Relaxed structures: Zr5C4N

One point defect at a time was put into Zr5C4N: C vacancy (site 2 of 2); Zr vacancy (site 3 of 3). The perfect cell has 30 atoms. Its lattice was held, and the atoms relaxed.

Zr5C4N (C2/m), relaxed in r2SCAN+D3(BJ):
{"group": "C2/m", "cell": {"a": 5.73, "b": 3.308, "c": 13.601, "beta": 98.07}, "sites": [["C", "4i", 0.1017, 0, 0.305], ["C", "4i", 0.2005, 0.5, 0.1014], ["N", "2d", 0, 0.5, 0.5], ["Zr", "2a", 0, 0, 0], ["Zr", "4i", 0.1003, 0.5, 0.8012], ["Zr", "4i", 0.2005, 0, 0.6019]]}

A neutral C vacancy (site 2 of 2) in Zr5C4N (C2/m), 30-atom cell, relaxed in r2SCAN:
29
Lattice="0 -5.7472 0.0001 -4.9772 2.8736 0 0 1.916 -13.5223" pbc="T T T"
Zr -1.735 -0.915 -13.471
Zr 0 1.827 -13.471
Zr -3.242 1.959 -13.471
C -1.67 -2.88 -12.179
C -3.307 -0.006 -12.179
C 0 0.013 -12.18
Zr -3.318 -1.916 -10.787
Zr 0 -1.916 -10.826
Zr -1.659 0.957 -10.787
C 0 -3.832 -9.407
C -1.66 -0.957 -9.406
C -3.317 1.916 -9.406
Zr -1.655 -2.873 -8.13
Zr -3.322 0 -8.13
Zr 0 0 -8.13
N -3.319 -1.915 -6.761
N 0 -1.917 -6.763
N -1.658 0.959 -6.761
Zr 0 -3.831 -5.375
Zr -1.66 -0.957 -5.421
Zr -3.318 1.916 -5.421
C -1.669 -2.867 -4.094
C -3.308 0.006 -4.094
C 0 -0.012 -4.093
Zr -3.243 -1.958 -2.758
Zr 0 -1.828 -2.758
Zr -1.734 0.916 -2.758
C -1.659 -0.958 -1.365
C -3.318 1.916 -1.365

A neutral C vacancy (site 2 of 2) in Zr5C4N (C2/m), 30-atom cell, relaxed in PBEsol (doubtful: it relaxed to a cell whose proportions differ from the given one's by over 8%):
29
Lattice="-0.0003 -5.6999 0.0001 -4.9365 2.8496 0.0003 0.0011 1.9003 -13.395" pbc="T T T"
Zr -1.714 -0.911 -13.347
Zr 0.001 1.82 -13.347
Zr -3.221 1.939 -13.347
C -1.657 -2.857 -12.066
C -3.278 -0.007 -12.066
C 0.001 0.014 -12.067
Zr -3.29 -1.901 -10.683
Zr 0.001 -1.9 -10.718
Zr -1.645 0.949 -10.683
C 0 -3.8 -9.325
C -1.645 -0.95 -9.324
C -3.29 1.9 -9.324
Zr -1.642 -2.85 -8.045
Zr -3.294 0 -8.045
Zr 0.001 0 -8.045
N -3.293 -1.899 -6.698
N 0 -1.902 -6.699
N -1.643 0.951 -6.698
Zr -1.646 -0.95 -5.376
Zr -3.29 1.9 -5.376
Zr 0 -3.8 -5.334
C -1.655 -2.844 -4.048
C -3.281 0.006 -4.048
C 0 -0.012 -4.048
Zr -3.222 -1.939 -2.732
Zr 0 -1.819 -2.733
Zr -1.714 0.911 -2.733
C -1.645 -0.95 -1.35
C -3.291 1.9 -1.35

A neutral C vacancy (site 2 of 2) in Zr5C4N (C2/m), 30-atom cell, relaxed in r2SCAN+D3(BJ):
29
Lattice="0 -5.7303 0 -4.9626 2.8652 0 0 1.9101 -13.4663" pbc="T T T"
Zr -1.727 -0.914 -13.418
Zr 0 1.825 -13.418
Zr -3.236 1.951 -13.418
C -1.665 -2.872 -12.13
C -3.298 -0.006 -12.13
C 0 0.013 -12.131
Zr 0 -1.911 -10.781
Zr -3.308 -1.911 -10.743
Zr -1.654 0.954 -10.743
C 0 -3.821 -9.368
C -1.655 -0.955 -9.368
C -3.308 1.91 -9.368
Zr -1.65 -2.865 -8.095
Zr -3.313 0 -8.095
Zr 0 0 -8.095
N -3.31 -1.909 -6.733
N 0 -1.912 -6.735
N -1.653 0.956 -6.733
Zr 0 -3.82 -5.354
Zr -1.655 -0.955 -5.398
Zr -3.308 1.911 -5.398
C -1.665 -2.859 -4.076
C -3.298 0.006 -4.076
C 0 -0.012 -4.075
Zr -3.237 -1.951 -2.745
Zr 0 -1.826 -2.745
Zr -1.726 0.915 -2.745
C -1.654 -0.955 -1.359
C -3.308 1.91 -1.359

A neutral Zr vacancy (site 3 of 3) in Zr5C4N (C2/m), 30-atom cell, relaxed in r2SCAN:
29
Lattice="0 -5.7472 0.0001 -4.9772 2.8736 0 0 1.916 -13.5223" pbc="T T T"
Zr -1.659 -0.933 -13.485
Zr -3.295 1.902 -13.484
Zr -0.023 1.902 -13.484
C -1.659 -2.733 -12.213
C -3.439 -0.069 -12.212
C -4.856 2.804 -12.212
Zr -3.318 -1.916 -10.828
Zr 0 -1.916 -10.828
C -1.659 -1.072 -9.323
C -4.878 -0.9 -9.323
C -3.417 1.973 -9.324
Zr -1.659 -2.923 -8.209
Zr -3.275 0.025 -8.209
Zr -0.044 0.025 -8.209
N -3.32 -1.916 -6.693
N -4.976 0.957 -6.693
N -1.659 0.96 -6.728
Zr -4.966 -0.951 -5.429
Zr -1.659 -0.97 -5.417
Zr -3.33 1.923 -5.429
C -1.659 -2.874 -4.11
C -3.318 0 -4.111
C 0 0 -4.111
Zr -3.33 -1.923 -2.696
Zr -4.965 0.951 -2.696
Zr -1.659 0.971 -2.701
C -4.977 -0.958 -1.396
C -3.319 1.916 -1.396
C -1.659 -0.957 -1.34

A neutral Zr vacancy (site 3 of 3) in Zr5C4N (C2/m), 30-atom cell, relaxed in PBEsol (doubtful: it relaxed to a cell whose proportions differ from the given one's by over 8%):
29
Lattice="-0.0003 -5.6999 0.0001 -4.9365 2.8496 0.0003 0.0011 1.9003 -13.395" pbc="T T T"
Zr -1.645 -0.929 -13.369
Zr -3.272 1.89 -13.369
Zr -0.017 1.89 -13.369
C -1.645 -2.73 -12.085
C -3.394 -0.06 -12.084
C -4.831 2.79 -12.084
Zr -3.291 -1.9 -10.712
Zr -4.935 0.95 -10.712
C -1.645 -1.05 -9.253
C -4.85 -0.9 -9.253
C -3.377 1.95 -9.253
Zr -1.645 -2.896 -8.111
Zr -3.25 0.022 -8.111
Zr -0.04 0.023 -8.111
N -3.291 -1.9 -6.651
N -4.936 0.95 -6.651
N -1.645 0.951 -6.676
Zr -1.645 -0.961 -5.371
Zr -4.927 -0.944 -5.38
Zr -3.3 1.906 -5.38
C -1.645 -2.852 -4.067
C -3.291 0.001 -4.067
C 0.001 0.001 -4.067
Zr -3.301 -1.906 -2.68
Zr -4.926 0.944 -2.68
Zr -1.645 0.962 -2.684
C 0 -3.8 -1.368
C -3.291 1.9 -1.368
C -1.645 -0.95 -1.319

A neutral Zr vacancy (site 3 of 3) in Zr5C4N (C2/m), 30-atom cell, relaxed in r2SCAN+D3(BJ):
29
Lattice="0 -5.7303 0 -4.9626 2.8652 0 0 1.9101 -13.4663" pbc="T T T"
Zr -1.654 -0.93 -13.428
Zr -3.286 1.896 -13.427
Zr -0.023 1.896 -13.427
C -1.654 -2.73 -12.159
C -3.425 -0.067 -12.159
C -4.846 2.798 -12.159
Zr -3.309 -1.911 -10.78
Zr 0 -1.911 -10.78
C -1.654 -1.066 -9.289
C -4.866 -0.899 -9.289
C -3.405 1.966 -9.289
Zr -1.654 -2.914 -8.172
Zr -3.266 0.024 -8.172
Zr -0.043 0.024 -8.172
N -3.31 -1.911 -6.671
N -4.961 0.955 -6.671
N -1.654 0.957 -6.703
Zr -1.654 -0.967 -5.395
Zr -4.952 -0.949 -5.407
Zr -3.32 1.917 -5.407
C -1.654 -2.865 -4.094
C -3.308 0 -4.094
C 0 0 -4.094
Zr -3.32 -1.917 -2.685
Zr -4.951 0.948 -2.685
Zr -1.654 0.968 -2.69
C 0 -3.82 -1.389
C -3.309 1.91 -1.389
C -1.654 -0.955 -1.335
